Relaxed structures from a DFT study of interstitial H in amorphous In-Ga-Zn oxide (In:Ga:Zn = 1:3:6)

They can include metastable forms and reference structures, such as a clean host or a free molecule. Learned potentials proposed many of the starting structures, and made any amorphous part.

A periodic cell (Ga21HIn7O84Zn42, charge -1), relaxed in HSE06:
155
Lattice="12.4726 0 0 0 12.4726 0 0 0 12.4726" pbc="T T T"
Zn 6.269 4.174 0.022
Zn 1.926 2.027 0.083
O 2.748 5.914 0.101
O 5.938 6.193 0.14
O 5.667 11.464 0.119
Ga 10.35 6.259 0.28
Ga 2.483 9.342 0.313
Zn 9.595 11.887 0.304
O 8.121 0.735 0.495
Zn 12.118 8.897 0.624
Ga 8.796 9.079 0.588
O 11.713 10.869 0.703
O 3.535 0.875 0.787
O 10.913 2.711 0.877
O 4.708 3.629 1.137
Zn 11.956 0.91 1.542
O 1.589 3.379 1.517
O 7.58 3.716 1.55
Zn 3.138 4.691 1.512
Zn 6.855 12.181 1.544
Zn 6.39 7.51 1.567
In 9.021 2.245 1.702
In 12.115 4.422 1.749
O 9.243 10.426 1.833
Ga 4.475 2.03 1.919
O 10.321 5.553 1.929
Zn 2.319 11.679 1.863
O 8.288 7.863 2.008
O 1.924 9.632 2.022
O 10.21 0.495 2.277
O 11.437 8.742 2.416
Ga 11.027 10.547 2.404
O 1.041 0.463 2.548
O 5.999 1.212 2.514
H 6 5.896 2.644
O 0.657 6.276 2.706
O 5.058 8.396 2.69
O 6.732 10.791 2.807
Ga 6.926 4.634 2.981
Zn 9.196 6.552 3.151
Zn 8.151 9.596 3.269
Ga 5.151 10.108 3.339
O 3.704 11.23 3.326
In 1.337 2.29 3.439
O 3.572 5.248 3.37
O 3.502 2.047 3.539
O 12.093 3.507 3.59
Ga 12.099 7.523 3.554
Zn 2.281 8.911 3.688
Zn 4.623 6.907 3.843
O 8.459 1.91 3.99
Ga 6.612 1.864 4.126
Zn 1.974 6.009 4.091
O 11.23 11.143 4.074
O 8.16 5.277 4.168
In 9.798 0.167 4.317
O 6.026 3.614 4.309
Zn 3.898 0.3 4.455
Zn 4.066 3.731 4.485
O 10.758 6.67 4.48
O 3.028 7.61 4.847
O 8.244 8.477 4.755
O 0.6 8.56 4.791
Zn 11.601 4.913 4.852
O 5.606 10.02 5.21
O 5.67 0.846 5.337
O 8.437 11.454 5.334
O 1.186 1.958 5.432
O 5.853 7.011 5.417
Zn 12.056 10.076 5.427
O 0.841 5.6 5.648
Zn 9.223 2.707 5.747
Zn 9.701 7.626 5.767
Ga 6.718 8.605 5.773
Zn 6.653 11.693 5.793
O 10.441 1.132 6.017
In 7.145 5.31 6.008
O 3.344 3.852 6.226
Zn 12.027 2.475 6.32
O 10.782 3.921 6.266
O 3.274 12.139 6.29
Zn 1.423 0.359 6.411
Zn 1.319 7.551 6.448
O 10.585 9.207 6.452
Zn 4.252 10.454 6.665
Zn 4.353 6.903 6.791
Zn 9.002 10.357 6.776
O 0.322 11.256 6.773
O 8.043 3.661 6.867
Ga 1.87 4.695 6.889
O 8.712 6.488 7.022
Zn 4.675 0.787 7.175
O 7.568 9.101 7.357
O 5.638 5.447 7.474
O 2.605 6.35 7.495
O 4.403 8.754 7.461
Zn 11.22 12.457 7.459
Zn 4.638 3.845 7.647
Zn 9.569 4.699 7.598
O 5.705 11.611 7.582
O 0.113 1.307 7.79
O 0.446 8.628 7.913
Ga 11.178 9.331 8.227
O 10.142 11.081 8.312
O 4.766 2.126 8.417
O 1.149 3.985 8.402
Ga 8.277 7.704 8.387
Zn 1.179 10.588 8.368
O 9.904 8.258 9.06
Ga 4.249 8.757 9.269
In 1.097 1.987 9.431
O 10.152 4.883 9.367
Zn 2.779 5.737 9.399
Ga 5.984 11.581 9.384
Zn 5.892 5.549 9.455
O 2.583 9.616 9.511
Zn 12.107 4.737 9.58
O 7.124 7.081 9.589
O 1.214 12.165 9.645
O 4.199 4.418 9.68
Zn 0.998 8.322 9.835
O 7.491 12.427 9.916
O 4.187 7.081 9.959
O 5.593 9.851 10.026
Zn 9.249 11.662 9.988
Ga 4.378 2.64 10.148
O 1 6.315 10.088
O 12.016 9.809 10.094
O 4.434 12.31 10.187
Zn 2.815 11.368 10.423
O 12.114 3.007 10.466
O 6.99 4.32 10.607
Ga 8.847 4.364 10.584
O 2.698 2.156 10.744
Zn 10.299 9.047 10.745
O 10.566 0.206 11.118
Zn 7.588 1.505 11.148
O 9.194 2.641 11.127
In 0.027 11.64 11.337
O 5.625 1.975 11.408
Ga 10.987 2.058 11.527
Zn 7.364 6.87 11.452
O 9.11 10.332 11.565
O 8.949 5.795 11.757
Ga 4.732 0.42 11.915
Ga 1.141 6.362 11.943
Zn 4.286 6.847 11.895
Ga 5.677 9.783 11.883
O 1.123 8.25 12.06
O 0.271 1.069 12.225
O 2.085 11.059 12.219
O 4.146 8.823 12.297
O 12.057 5.558 12.389
O 10.362 8.096 12.441
O 7.057 8.706 12.398

A periodic cell (Ga21HIn7O84Zn42, charge +1), relaxed in r2SCAN:
155
Lattice="12.4726 0 0 0 12.4726 0 0 0 12.4726" pbc="T T T"
Zn 1.931 2.111 0.049
O 5.631 11.565 0.119
O 5.978 6.068 0.173
Ga 10.267 6.188 0.2
O 2.765 5.975 0.259
Ga 2.476 9.34 0.334
Zn 9.587 11.881 0.311
O 8.11 0.738 0.479
Zn 12.037 8.838 0.545
Ga 8.755 9.083 0.546
O 11.702 10.826 0.69
O 3.585 1.116 0.778
O 10.954 2.695 0.885
O 7.567 3.679 1.382
Zn 11.951 0.881 1.531
O 1.655 3.43 1.545
Zn 6.345 7.576 1.554
Zn 6.861 12.194 1.553
In 9.036 2.257 1.672
O 4.92 3.832 1.651
In 12.083 4.41 1.75
Zn 3.127 4.785 1.696
O 9.219 10.425 1.812
O 10.206 5.462 1.859
Zn 2.266 11.642 1.897
O 8.242 7.88 1.953
O 1.874 9.629 2.042
Ga 4.474 2.056 2.071
O 10.193 0.5 2.26
O 11.363 8.66 2.344
Ga 11.011 10.478 2.386
O 1.017 0.437 2.567
O 6.034 1.24 2.565
Ga 6.504 4.341 2.706
O 5.046 8.369 2.749
O 6.684 10.749 2.736
O 0.576 6.19 2.791
Zn 9.007 6.426 3.008
Zn 8.11 9.576 3.23
Ga 5.1 10.133 3.348
O 3.698 11.314 3.298
In 1.318 2.273 3.416
Ga 11.929 7.446 3.537
O 3.475 2.063 3.647
O 12.068 3.466 3.605
O 3.619 5.315 3.575
O 7.317 5.685 3.653
Zn 2.078 8.867 3.688
O 8.472 1.949 4.019
Zn 4.506 7.061 4.021
O 11.21 11.102 4.052
Ga 6.64 1.809 4.215
Zn 1.911 6.01 4.17
In 9.789 0.141 4.296
O 6.004 3.564 4.38
O 10.543 6.546 4.404
Zn 3.881 0.29 4.535
Zn 4.081 3.731 4.647
Zn 11.614 4.899 4.847
O 0.411 8.48 4.776
O 8.147 8.509 4.75
O 2.854 7.685 4.93
O 5.532 10.107 5.232
O 5.646 0.872 5.422
Zn 12.017 10.066 5.436
O 8.392 11.489 5.354
O 1.192 1.936 5.457
O 5.731 7.133 5.555
O 0.798 5.591 5.744
Zn 9.64 7.675 5.686
Zn 9.221 2.634 5.785
In 6.984 5.384 5.777
Ga 6.657 8.712 5.81
H 2.305 2.775 5.921
Zn 6.633 11.723 5.906
O 10.445 1.097 6.027
O 2.999 3.494 6.201
O 10.706 3.9 6.219
Zn 11.983 2.463 6.32
O 3.267 12.247 6.394
Zn 1.386 0.323 6.48
Zn 1.349 7.588 6.458
O 10.543 9.196 6.45
Zn 4.208 10.52 6.743
O 7.955 3.709 6.755
Zn 8.994 10.396 6.793
O 0.301 11.22 6.802
O 8.596 6.492 6.905
Ga 1.863 4.732 7.005
Zn 4.426 6.855 7.014
Zn 4.652 0.944 7.268
O 5.634 5.244 7.422
O 7.541 9.165 7.383
Zn 9.582 4.86 7.481
O 4.359 8.796 7.5
Zn 11.203 12.437 7.503
O 2.668 6.304 7.56
O 5.651 11.695 7.635
O 0.081 1.317 7.793
O 0.473 8.597 7.928
Zn 6.544 3.5 8.102
Ga 11.184 9.289 8.218
Ga 8.237 7.713 8.341
O 10.128 11.067 8.332
Zn 1.185 10.584 8.408
O 5.103 2.285 8.474
O 1.213 3.985 8.514
O 9.887 8.201 9.02
O 10.26 4.906 9.23
Ga 4.217 8.852 9.312
Zn 5.774 5.695 9.38
Ga 5.978 11.678 9.428
In 1.085 1.97 9.462
Zn 2.833 5.683 9.489
Zn 12.169 4.77 9.613
O 7.07 7.135 9.571
O 2.56 9.698 9.591
O 1.234 12.192 9.665
O 7.51 0.044 9.912
O 7.162 4.166 9.878
Zn 1.009 8.315 9.868
O 4.188 7.163 9.975
Zn 9.245 11.681 9.998
Ga 4.394 2.798 10.095
O 1.058 6.306 10.139
O 11.998 9.787 10.088
O 5.537 9.966 10.07
O 4.458 0.03 10.216
O 4.308 4.613 10.194
Ga 8.929 4.343 10.38
O 12.139 3.042 10.513
Zn 2.867 11.475 10.483
O 2.747 2.214 10.706
Zn 10.244 9.042 10.694
O 10.576 0.209 11.137
O 9.234 2.68 11.123
Zn 7.645 1.548 11.158
Zn 7.342 6.899 11.431
In 0.041 11.624 11.352
Ga 11.01 2.06 11.534
O 5.682 2.24 11.504
O 9.078 10.334 11.542
O 8.865 5.711 11.638
Ga 4.787 0.602 11.941
Zn 4.308 6.796 11.895
Ga 5.622 9.853 11.924
Ga 1.163 6.358 12
O 1.117 8.257 12.062
O 0.319 1.073 12.231
O 2.136 11.095 12.277
Zn 6.176 4.058 12.388
O 12.041 5.576 12.404
O 10.278 8.037 12.37
O 6.985 8.702 12.37
O 4.156 8.8 12.366

A periodic cell (Ga21HIn7O84Zn42, charge +1), relaxed in HSE06:
155
Lattice="12.4726 0 0 0 12.4726 0 0 0 12.4726" pbc="T T T"
Zn 1.93 2.112 0.039
O 5.634 11.572 0.107
O 5.982 6.071 0.165
Ga 10.28 6.186 0.194
O 2.768 5.972 0.256
Ga 2.479 9.343 0.327
Zn 9.581 11.873 0.304
O 8.113 0.735 0.484
Ga 8.764 9.078 0.536
Zn 12.045 8.845 0.553
O 11.703 10.833 0.696
O 3.601 1.144 0.76
O 10.941 2.696 0.891
O 7.571 3.661 1.408
Zn 11.942 0.879 1.539
O 1.652 3.429 1.547
Zn 6.339 7.588 1.534
Zn 6.844 12.197 1.552
In 9.036 2.241 1.672
O 4.928 3.836 1.673
Zn 3.12 4.787 1.701
In 12.082 4.412 1.752
O 10.214 5.465 1.849
O 9.218 10.416 1.8
O 8.24 7.874 1.941
Zn 2.241 11.622 1.918
O 1.884 9.62 2.035
Ga 4.471 2.061 2.074
O 10.184 0.504 2.28
O 11.371 8.668 2.347
Ga 11 10.477 2.385
O 1.013 0.444 2.57
O 6.023 1.239 2.566
Ga 6.518 4.32 2.734
O 6.68 10.753 2.742
O 0.567 6.192 2.803
O 5.06 8.37 2.759
Zn 9.007 6.413 2.999
Zn 8.094 9.555 3.205
O 3.694 11.299 3.311
In 1.318 2.272 3.41
Ga 5.103 10.131 3.354
Ga 11.925 7.45 3.537
O 3.467 2.06 3.639
O 12.09 3.477 3.596
O 3.607 5.319 3.577
O 7.339 5.651 3.682
Zn 2.059 8.88 3.695
O 8.461 1.933 4.023
Zn 4.497 7.068 4.03
O 11.196 11.1 4.048
Ga 6.633 1.8 4.214
Zn 1.904 6.021 4.179
In 9.784 0.135 4.305
O 5.995 3.546 4.383
O 10.543 6.553 4.399
Zn 3.876 0.287 4.537
Zn 4.072 3.73 4.636
O 8.148 8.523 4.748
Zn 11.62 4.905 4.845
O 0.405 8.487 4.773
O 2.847 7.691 4.926
O 5.54 10.103 5.235
O 5.645 0.863 5.416
O 1.191 1.929 5.441
Zn 12.005 10.071 5.438
O 8.401 11.514 5.386
O 5.737 7.132 5.553
Zn 9.632 7.674 5.681
Zn 9.225 2.636 5.768
In 6.995 5.395 5.793
O 0.794 5.604 5.756
Ga 6.662 8.707 5.804
H 2.287 2.781 5.905
Zn 6.631 11.72 5.905
O 10.447 1.094 6.02
O 2.973 3.5 6.182
O 10.711 3.894 6.204
Zn 11.983 2.447 6.312
O 3.267 12.246 6.396
Zn 1.387 0.32 6.476
Zn 1.336 7.583 6.461
O 10.54 9.192 6.451
O 7.958 3.713 6.738
Zn 4.224 10.522 6.744
Zn 8.993 10.388 6.799
O 0.298 11.219 6.808
O 8.6 6.493 6.91
Ga 1.859 4.734 7.005
Zn 4.433 6.864 7.022
Zn 4.661 0.938 7.264
O 5.644 5.251 7.416
O 7.541 9.151 7.378
Zn 9.589 4.85 7.47
O 4.35 8.8 7.51
Zn 11.208 12.437 7.494
O 2.674 6.295 7.557
O 5.656 11.697 7.644
O 0.095 1.314 7.792
O 0.459 8.596 7.933
Zn 6.549 3.494 8.089
Ga 11.177 9.283 8.212
Ga 8.238 7.71 8.344
O 10.136 11.063 8.333
Zn 1.143 10.593 8.444
O 5.097 2.289 8.468
O 1.195 3.978 8.498
O 9.885 8.206 9.02
O 10.264 4.898 9.219
Ga 4.21 8.859 9.316
Zn 5.795 5.683 9.376
Ga 5.973 11.682 9.435
In 1.078 1.978 9.456
Zn 2.845 5.699 9.486
Zn 12.172 4.76 9.605
O 7.079 7.134 9.575
O 2.556 9.703 9.593
O 1.218 12.204 9.687
O 7.187 4.167 9.844
O 7.508 0.038 9.915
Zn 1.009 8.314 9.868
O 4.187 7.174 9.977
Zn 9.249 11.679 9.996
Ga 4.393 2.806 10.087
O 1.066 6.306 10.146
O 12.009 9.799 10.088
O 5.527 9.974 10.073
O 4.456 0.029 10.223
O 4.315 4.616 10.186
Ga 8.939 4.341 10.371
O 12.139 3.031 10.514
Zn 2.855 11.48 10.486
O 2.741 2.226 10.684
Zn 10.264 9.041 10.693
O 10.577 0.211 11.146
O 9.24 2.681 11.114
Zn 7.655 1.546 11.155
Zn 7.356 6.89 11.432
In 0.037 11.638 11.366
Ga 11.009 2.061 11.541
O 5.684 2.25 11.497
O 9.088 10.326 11.535
O 8.886 5.706 11.629
Ga 4.796 0.614 11.935
Zn 4.307 6.8 11.892
Ga 5.625 9.857 11.921
Ga 1.17 6.359 12
O 1.122 8.254 12.069
O 0.31 1.076 12.243
O 2.13 11.093 12.281
Zn 6.164 4.053 12.428
O 12.055 5.579 12.418
O 10.286 8.034 12.369
O 6.992 8.712 12.365
O 4.162 8.809 12.374

A periodic cell (Ga21HIn7O84Zn42, charge +1), relaxed in r2SCAN:
155
Lattice="12.4726 0 0 0 12.4726 0 0 0 12.4726" pbc="T T T"
Zn 1.933 2.069 0.097
O 2.81 5.85 0.104
O 5.655 11.519 0.139
Ga 10.341 6.239 0.233
O 5.997 6.123 0.269
Ga 2.493 9.327 0.338
Zn 9.607 11.88 0.297
O 8.132 0.732 0.479
Ga 8.798 9.091 0.549
Zn 12.104 8.842 0.553
O 11.737 10.827 0.685
O 3.579 1.049 0.789
O 10.951 2.684 0.837
O 7.628 3.685 1.401
Zn 11.971 0.9 1.501
O 1.663 3.402 1.565
O 4.96 3.793 1.584
Zn 3.159 4.732 1.608
Zn 6.41 7.593 1.587
Zn 6.888 12.195 1.555
In 9.063 2.236 1.7
In 12.119 4.388 1.709
O 9.248 10.444 1.807
O 10.277 5.495 1.877
Zn 2.277 11.657 1.88
Ga 4.485 2.037 2.042
O 8.299 7.905 1.965
O 1.881 9.617 2.039
O 10.226 0.503 2.268
O 11.395 8.662 2.341
Ga 11.043 10.478 2.376
O 1.033 0.468 2.542
O 6.052 1.242 2.557
Ga 6.491 4.332 2.673
O 0.61 6.204 2.714
O 5.048 8.405 2.689
O 6.715 10.766 2.753
Zn 9.027 6.42 2.996
Zn 8.155 9.613 3.252
Ga 5.115 10.15 3.321
O 3.71 11.32 3.266
In 1.278 2.267 3.509
O 11.999 3.445 3.545
O 3.641 5.327 3.452
Ga 11.947 7.415 3.508
O 3.469 2.054 3.617
O 7.331 5.675 3.62
Zn 2.098 8.862 3.69
Zn 4.515 7.058 3.911
O 8.487 1.953 4.017
O 11.245 11.091 4.042
Zn 1.945 6.015 4.087
Ga 6.646 1.819 4.21
In 9.82 0.12 4.301
O 5.998 3.575 4.365
O 10.562 6.535 4.399
Zn 3.875 0.295 4.509
Zn 4.018 3.725 4.552
O 8.147 8.478 4.728
Zn 11.604 4.855 4.796
O 0.431 8.455 4.759
O 2.896 7.663 4.917
O 5.525 10.092 5.208
O 8.391 11.424 5.288
O 5.655 0.854 5.403
Zn 12.042 10.049 5.421
O 1.117 2.02 5.525
O 5.71 7.148 5.465
O 0.796 5.597 5.62
Zn 9.386 2.618 5.703
In 6.963 5.421 5.72
Zn 9.652 7.674 5.658
Ga 6.656 8.704 5.78
Zn 6.638 11.702 5.865
O 10.433 1.047 6.043
O 3.281 3.811 6.269
O 10.717 3.936 6.253
O 3.226 12.17 6.329
Zn 1.341 0.369 6.407
Zn 1.28 7.559 6.426
O 10.551 9.188 6.426
Zn 12.159 2.698 6.688
O 8.004 3.692 6.666
Zn 4.183 10.47 6.697
Zn 4.3 6.927 6.848
Zn 8.997 10.385 6.765
O 0.327 11.213 6.768
Ga 1.821 4.713 6.886
O 8.583 6.471 6.865
Zn 4.596 0.802 7.233
H 7.401 3.259 7.286
O 5.665 5.403 7.383
O 7.545 9.145 7.356
Zn 9.629 4.929 7.489
O 2.579 6.325 7.529
O 4.384 8.774 7.499
Zn 11.189 12.405 7.457
Zn 4.586 3.858 7.642
O 5.654 11.62 7.608
O 0.055 1.225 7.879
O 0.459 8.6 7.911
O 0.841 3.864 8.162
Ga 11.18 9.293 8.202
Ga 8.243 7.707 8.319
O 10.122 11.032 8.317
O 4.984 2.16 8.417
Zn 1.22 10.567 8.359
O 9.903 8.171 8.991
O 10.152 4.882 9.272
Ga 4.258 8.785 9.313
Zn 5.887 5.6 9.377
Zn 2.837 5.82 9.445
Ga 5.98 11.63 9.403
In 1.065 1.882 9.522
Zn 12.104 4.737 9.549
O 4.192 4.437 9.612
O 7.128 7.093 9.569
O 2.582 9.615 9.566
O 1.268 12.118 9.666
Zn 0.988 8.307 9.85
O 7.502 0 9.906
O 4.269 7.09 10.006
Zn 9.248 11.66 9.982
Ga 4.409 2.655 10.116
O 1.031 6.259 10.076
O 11.996 9.762 10.091
O 5.565 9.916 10.061
O 4.449 12.43 10.21
O 12.134 3.047 10.492
O 7.002 4.325 10.45
Ga 8.865 4.376 10.501
Zn 2.881 11.372 10.473
O 2.719 2.226 10.733
Zn 10.24 9.007 10.674
O 10.577 0.202 11.111
O 9.2 2.657 11.074
Zn 7.621 1.504 11.159
In 0.038 11.595 11.332
Zn 7.349 6.883 11.45
O 5.646 2.125 11.482
Ga 10.981 2.059 11.493
O 9.105 10.327 11.531
O 8.931 5.782 11.701
Ga 4.77 0.511 11.949
Ga 1.186 6.315 11.944
Ga 5.663 9.825 11.916
Zn 4.359 6.837 11.962
O 1.161 8.213 12.046
O 0.328 1.058 12.178
Zn 6.41 4.106 12.326
O 4.167 8.802 12.341
O 2.146 11.071 12.273
O 12.069 5.556 12.373
O 10.345 8.074 12.378
O 7.033 8.702 12.369

A periodic cell (Ga21HIn7O84Zn42, charge +1), relaxed in HSE06:
155
Lattice="12.4726 0 0 0 12.4726 0 0 0 12.4726" pbc="T T T"
Zn 1.932 2.068 0.088
O 2.811 5.856 0.109
O 5.658 11.524 0.124
Ga 10.355 6.24 0.232
O 6 6.134 0.253
Ga 2.496 9.331 0.331
Zn 9.595 11.872 0.286
O 8.133 0.731 0.481
Ga 8.807 9.086 0.534
Zn 12.113 8.85 0.566
O 11.739 10.832 0.693
O 3.595 1.075 0.772
O 10.938 2.686 0.844
O 7.635 3.672 1.419
Zn 11.961 0.899 1.512
O 1.66 3.403 1.563
O 4.971 3.801 1.6
Zn 3.157 4.734 1.613
Zn 6.404 7.607 1.56
Zn 6.87 12.2 1.554
In 9.061 2.222 1.697
In 12.119 4.391 1.712
O 9.246 10.435 1.791
O 10.285 5.498 1.87
Zn 2.256 11.637 1.898
Ga 4.485 2.047 2.04
O 8.297 7.899 1.95
O 1.889 9.61 2.031
O 10.215 0.507 2.287
O 11.399 8.67 2.347
Ga 11.029 10.479 2.374
O 1.032 0.474 2.544
O 6.045 1.246 2.557
Ga 6.503 4.312 2.693
O 0.601 6.21 2.726
O 5.066 8.402 2.704
O 6.711 10.771 2.759
Zn 9.025 6.409 2.988
Zn 8.137 9.59 3.22
Ga 5.119 10.146 3.325
O 3.709 11.305 3.274
In 1.281 2.266 3.499
O 12.027 3.46 3.539
O 3.63 5.33 3.457
Ga 11.942 7.421 3.511
O 3.466 2.055 3.607
O 7.35 5.641 3.647
Zn 2.079 8.875 3.696
Zn 4.508 7.062 3.924
O 8.479 1.942 4.021
O 11.229 11.09 4.037
Zn 1.938 6.026 4.094
Ga 6.643 1.812 4.207
In 9.82 0.119 4.311
O 5.993 3.56 4.369
O 10.561 6.542 4.393
Zn 3.872 0.293 4.505
Zn 4.014 3.725 4.546
O 8.148 8.489 4.722
Zn 11.607 4.863 4.795
O 0.425 8.463 4.758
O 2.89 7.671 4.908
O 5.536 10.086 5.209
O 8.403 11.455 5.321
O 5.656 0.845 5.393
Zn 12.027 10.053 5.423
O 1.115 1.999 5.5
O 5.717 7.143 5.473
O 0.791 5.609 5.631
Zn 9.381 2.616 5.698
In 6.97 5.425 5.734
Zn 9.641 7.67 5.653
Ga 6.662 8.697 5.771
Zn 6.638 11.699 5.86
O 10.441 1.053 6.037
O 10.72 3.929 6.239
O 3.268 3.824 6.261
O 3.232 12.17 6.327
Zn 1.35 0.359 6.406
Zn 1.272 7.558 6.43
O 10.545 9.18 6.425
Zn 12.161 2.675 6.663
O 8.002 3.692 6.665
Zn 4.201 10.472 6.696
Zn 8.995 10.376 6.77
O 0.321 11.208 6.774
Ga 1.815 4.721 6.887
O 8.585 6.466 6.869
Zn 4.31 6.931 6.865
Zn 4.616 0.797 7.223
H 7.407 3.263 7.289
O 7.546 9.128 7.347
O 5.669 5.391 7.378
Zn 11.198 12.408 7.449
Zn 9.636 4.917 7.481
O 2.581 6.321 7.53
O 4.367 8.778 7.508
Zn 4.564 3.861 7.64
O 5.662 11.621 7.614
O 0.078 1.222 7.873
O 0.443 8.597 7.916
O 0.838 3.864 8.154
Ga 11.17 9.287 8.194
Ga 8.244 7.703 8.319
O 10.132 11.03 8.315
O 4.963 2.163 8.41
Zn 1.172 10.573 8.396
O 9.897 8.178 8.991
O 10.152 4.875 9.265
Ga 4.246 8.793 9.316
Zn 5.904 5.579 9.369
Zn 2.844 5.826 9.444
Ga 5.974 11.634 9.407
In 1.057 1.887 9.516
Zn 12.106 4.723 9.541
O 4.199 4.437 9.612
O 7.133 7.082 9.562
O 2.574 9.62 9.572
O 1.247 12.13 9.69
Zn 0.986 8.304 9.85
O 7.5 12.466 9.905
O 4.26 7.104 10.007
Zn 9.251 11.659 9.977
Ga 4.402 2.655 10.108
O 1.037 6.259 10.087
O 12.008 9.775 10.09
O 5.554 9.922 10.062
O 4.444 12.425 10.215
O 12.131 3.033 10.489
O 7.021 4.33 10.464
Ga 8.88 4.374 10.505
Zn 2.865 11.379 10.475
O 2.708 2.232 10.712
Zn 10.265 9.008 10.674
O 10.577 0.202 11.12
O 9.209 2.656 11.068
Zn 7.626 1.504 11.151
In 0.033 11.608 11.348
Zn 7.361 6.876 11.44
O 5.644 2.126 11.464
Ga 10.983 2.056 11.504
O 9.115 10.319 11.52
O 8.953 5.784 11.696
Ga 4.776 0.519 11.943
Ga 1.193 6.319 11.947
Ga 5.666 9.83 11.911
Zn 4.354 6.845 11.957
O 1.167 8.211 12.056
O 0.316 1.062 12.192
Zn 6.423 4.121 12.34
O 2.141 11.07 12.277
O 12.083 5.559 12.389
O 10.355 8.073 12.379
O 7.042 8.712 12.357
O 4.175 8.812 12.354

A periodic cell (Ga21HIn7O84Zn42, charge +1), relaxed in r2SCAN:
155
Lattice="12.4726 0 0 0 12.4726 0 0 0 12.4726" pbc="T T T"
Zn 1.952 2.096 0.104
O 2.795 5.854 0.118
O 5.988 6.086 0.13
O 5.635 11.577 0.113
Ga 10.228 6.245 0.32
Ga 2.481 9.33 0.352
Zn 9.63 11.889 0.379
O 8.141 0.749 0.508
Zn 12.079 8.81 0.568
Ga 8.786 9.086 0.629
O 11.739 10.807 0.712
O 3.597 1.122 0.796
O 10.937 2.683 0.837
O 7.606 3.7 1.375
Zn 11.997 0.946 1.505
Zn 6.857 12.211 1.545
O 1.66 3.418 1.573
O 4.951 3.83 1.582
Zn 6.449 7.584 1.579
In 9.062 2.267 1.729
In 12.105 4.395 1.722
Zn 3.149 4.746 1.653
O 8.356 7.643 1.741
O 10.235 5.434 1.937
O 9.269 10.386 1.92
Zn 2.257 11.626 1.935
Ga 4.482 2.091 2.08
O 1.896 9.589 2.07
O 10.251 0.479 2.243
O 11.452 8.644 2.389
Ga 11.089 10.456 2.417
O 6.051 1.259 2.541
O 1.046 0.482 2.553
Ga 6.476 4.345 2.666
O 5.078 8.336 2.693
O 6.677 10.727 2.675
O 0.636 6.172 2.771
Zn 8.991 6.411 3.078
Ga 5.114 10.093 3.322
O 3.713 11.279 3.298
In 1.303 2.284 3.527
O 11.989 3.406 3.529
O 3.668 5.228 3.533
Zn 8.209 9.955 3.519
O 7.226 5.722 3.64
Ga 11.966 7.379 3.553
O 3.482 2.063 3.654
Zn 2.118 8.814 3.716
Zn 4.633 6.926 3.881
O 8.538 1.948 3.995
Zn 1.979 5.961 4.142
O 11.303 11.098 4.077
Ga 6.701 1.82 4.181
In 9.903 0.172 4.292
O 6.028 3.549 4.351
O 10.579 6.511 4.445
Zn 3.902 0.296 4.488
O 8.131 8.409 4.6
Zn 4.067 3.673 4.761
Zn 11.609 4.792 4.813
O 0.466 8.389 4.838
O 2.994 7.605 4.853
O 8.406 11.335 5.127
O 5.56 10.062 5.204
O 5.724 0.835 5.361
O 1.067 2.025 5.533
Zn 12.093 10.03 5.456
O 5.68 7.091 5.591
O 0.846 5.469 5.667
Zn 9.627 7.683 5.655
Ga 6.683 8.634 5.729
In 6.918 5.308 5.782
Zn 9.299 2.578 5.876
Zn 6.675 11.679 5.862
O 10.295 0.966 6.13
O 10.731 3.897 6.273
O 3.282 12.326 6.349
Zn 1.372 0.402 6.449
O 10.546 9.204 6.422
O 3.425 3.573 6.488
Zn 1.042 7.377 6.532
Zn 4.007 7.218 6.613
Zn 9.017 10.437 6.744
Zn 4.228 10.625 6.718
Zn 12.192 2.754 6.753
O 8.005 3.675 6.774
O 0.367 11.209 6.809
Ga 1.985 4.557 6.895
O 8.565 6.519 6.881
Zn 4.684 1.068 7.12
O 7.566 9.177 7.277
Zn 9.557 4.898 7.447
O 5.769 5.114 7.502
O 2.55 6.309 7.48
O 4.256 8.916 7.506
Zn 11.209 12.408 7.503
O 5.691 11.735 7.585
O 0.055 1.237 7.896
O 0.394 8.552 7.969
Zn 6.665 3.488 8.205
O 0.892 3.859 8.203
Ga 11.149 9.315 8.222
Ga 8.254 7.763 8.301
O 10.093 11.047 8.328
H 4.284 4.31 8.434
Zn 1.215 10.577 8.417
O 5.364 2.1 8.529
O 9.881 8.225 9.03
O 10.176 4.941 9.221
Zn 5.849 5.903 9.244
Ga 4.205 8.842 9.32
O 4.059 4.38 9.396
Zn 2.766 5.901 9.383
Ga 5.945 11.742 9.386
In 1.058 1.918 9.544
Zn 12.101 4.752 9.516
O 7.12 7.292 9.603
O 2.531 9.636 9.645
O 1.275 12.154 9.705
Zn 0.926 8.332 9.917
O 7.5 0.004 9.954
Ga 4.412 2.588 10.017
O 4.262 7.096 9.955
Zn 9.243 11.658 10.037
O 7.037 4.313 10.104
O 1.006 6.269 10.106
O 11.975 9.815 10.114
O 5.481 10.016 10.052
O 4.424 0.078 10.224
Ga 8.894 4.407 10.427
O 12.112 3.076 10.5
Zn 2.887 11.425 10.526
O 2.74 2.285 10.719
Zn 10.222 9.04 10.721
O 9.188 2.693 11.046
O 10.572 0.221 11.146
Zn 7.652 1.503 11.188
In 0.039 11.618 11.37
Ga 10.959 2.082 11.494
O 5.665 2.242 11.474
Zn 7.382 6.965 11.463
O 9.112 10.355 11.624
O 8.881 5.751 11.688
Ga 5.644 9.874 11.906
Ga 4.791 0.607 11.97
Ga 1.151 6.305 11.977
Zn 4.33 6.855 11.957
O 1.152 8.212 12.064
O 0.35 1.087 12.179
Zn 6.383 4.106 12.273
O 4.152 8.816 12.313
O 2.146 11.085 12.317
O 12.016 5.607 12.434
O 10.343 8.068 12.391
O 7.001 8.762 12.396
